Relaxed surfaces of SmGeO (R-3m)

Miller indices refer to the conventional cell with roughly a = 3.9 Å, c = 25.6 Å. A slab's termination, or an adsorbate's site, needn't be the most stable one. Unless it was free, the lattice is the bulk crystal's, which may come from another functional.

A (0001) slab (4 Ge, 4 O and 4 Sm atoms), relaxed in r2SCAN:
12
Lattice="3.9118 0 0 -1.9559 3.3877 0 0 0 30.7231" pbc="T T F"
O 0 0 7.806
Sm 1.956 1.129 8.349
Ge 0 2.258 10.567
Ge 1.956 1.129 11.655
Sm 0 2.258 13.898
O 0 0 14.466
O 0 2.258 16.257
Sm 0 0 16.825
Ge 1.956 1.129 19.068
Ge 0 0 20.156
Sm 1.956 1.129 22.374
O 0 2.258 22.917

A (01-12) slab (10 Ge, 10 O and 10 Sm atoms), relaxed in r2SCAN:
30
Lattice="3.9118 0 0 0 8.8192 0 0 0 30.1081" pbc="T T F"
Ge 1.956 7.972 7.732
O 0 3.332 7.938
Sm 0 5.538 8.454
Sm 1.956 2.472 8.651
Ge 0 8.71 9.082
O 1.956 4.767 9.37
O 1.956 2.393 10.984
Ge 0 7.17 11.11
Sm 1.956 4.67 11.638
Sm 0 1.556 11.915
Ge 1.956 7.902 12.467
O 0 3.827 12.564
O 0 1.521 14.266
Ge 1.956 6.265 14.379
Sm 0 3.79 14.893
Sm 1.956 0.692 15.216
Ge 0 7.036 15.729
O 1.956 2.96 15.842
O 1.956 0.654 17.544
Ge 0 5.399 17.641
Sm 1.956 2.925 18.193
Sm 0 8.631 18.47
Ge 1.956 6.13 18.998
O 0 2.089 19.124
O 0 8.534 20.738
Ge 1.956 4.591 21.026
Sm 0 2.01 21.457
Sm 1.956 7.763 21.654
O 1.956 1.149 22.17
Ge 0 5.328 22.376

A (01-15) slab (20 Ge, 20 O and 20 Sm atoms), relaxed in r2SCAN:
60
Lattice="7.8235 0 0 1.9559 10.2253 0 0 0 28.6859" pbc="T T F"
O 3.939 2.849 7.946
O 7.798 2.859 7.931
Ge 2.701 9.361 8.046
Ge 5.13 9.362 8.041
Sm 5.869 1.813 8.36
Sm 1.956 1.875 8.41
Sm 7.812 4.761 9.138
Ge 2.005 7.252 9.125
Ge 5.819 7.253 9.132
Sm 3.922 4.749 9.176
O 5.878 3.693 9.754
O 1.945 3.772 9.776
O 5.867 0.926 10.469
O 1.958 1.063 10.626
Ge 7.825 7.627 10.704
Ge 3.91 7.509 10.778
Sm 1.98 10.081 11.141
Sm 5.844 10.081 11.143
Sm 1.957 2.929 11.924
Sm 5.865 2.892 11.892
Ge 7.815 5.471 12.1
Ge 3.92 5.417 12.156
O 3.938 1.788 12.506
O 7.799 1.8 12.499
O 1.963 9.301 13.328
O 5.86 9.3 13.335
Ge 1.955 5.694 13.654
Ge 5.868 5.694 13.665
Sm 7.822 8.208 13.949
Sm 3.914 8.199 13.961
Sm 3.914 1.024 14.69
Sm 7.822 1.033 14.678
Ge 1.957 3.538 14.985
Ge 5.867 3.538 14.974
O 3.905 10.155 15.311
O 7.831 10.157 15.304
O 3.937 7.432 16.14
O 7.798 7.443 16.133
Ge 3.92 3.76 16.539
Ge 7.816 3.815 16.483
Sm 1.955 6.303 16.715
Sm 5.87 6.339 16.747
Sm 3.887 9.376 17.498
Sm 7.847 9.376 17.496
Ge 3.911 1.605 17.935
Ge 7.826 1.723 17.861
O 1.954 8.169 18.013
O 5.868 8.306 18.17
O 1.967 5.46 18.863
O 5.857 5.539 18.885
Ge 1.907 1.98 19.514
Ge 5.917 1.978 19.507
Sm 3.924 4.471 19.501
Sm 7.813 4.483 19.463
Sm 1.956 7.357 20.229
Sm 5.866 7.419 20.279
Ge 3.167 10.096 20.593
Ge 8.561 10.095 20.598
O 3.938 6.373 20.708
O 7.796 6.383 20.693

A (10-10) slab (20 Ge, 20 O and 20 Sm atoms), relaxed in r2SCAN:
60
Lattice="3.9118 0 0 0 25.5754 0 0 0 26.7523" pbc="T T F"
Sm 0 5.686 7.933
O 0 3.495 7.981
Ge 0 16.367 8.061
Ge 1.956 25.063 8.736
Ge 1.956 17.661 8.809
Sm 1.956 2.777 8.877
O 1.956 5.283 8.863
Sm 1.956 14.188 9.05
O 1.956 11.949 9.051
Ge 0 8.045 9.775
Ge 0 0.512 9.9
Sm 0 11.312 9.969
O 0 13.705 10.116
O 0 20.677 10.148
Sm 0 22.907 10.1
Ge 1.956 8.95 11.015
Sm 1.956 19.989 10.983
O 1.956 3.399 11.083
Ge 1.956 16.494 11.128
Sm 1.956 5.774 11.17
O 1.956 22.405 11.187
Sm 0 2.82 12.209
O 0 11.827 12.236
Ge 0 17.593 12.227
O 0 5.173 12.275
Ge 0 25.118 12.271
Sm 0 14.213 12.352
Sm 1.956 11.267 13.334
O 1.956 20.473 13.325
Ge 1.956 0.563 13.379
Ge 1.956 7.962 13.373
O 1.956 13.627 13.427
Sm 1.956 22.834 13.418
Sm 0 19.888 14.4
O 0 3.352 14.478
Sm 0 5.705 14.543
Ge 0 8.983 14.481
Ge 0 16.508 14.525
O 0 22.273 14.516
Sm 1.956 2.751 15.583
O 1.956 11.695 15.565
Ge 1.956 17.606 15.625
O 1.956 5.126 15.669
Ge 1.956 25.15 15.737
Sm 1.956 14.112 15.769
O 0 13.424 16.604
O 0 20.396 16.637
Sm 0 11.194 16.652
Sm 0 22.788 16.784
Ge 0 8.014 16.852
Ge 0 0.48 16.977
Sm 1.956 19.913 17.703
O 1.956 22.151 17.701
O 1.956 3.242 17.889
Sm 1.956 5.748 17.875
Ge 1.956 16.44 17.943
Ge 1.956 9.037 18.017
Ge 0 17.733 18.691
Sm 0 2.84 18.819
O 0 5.031 18.772
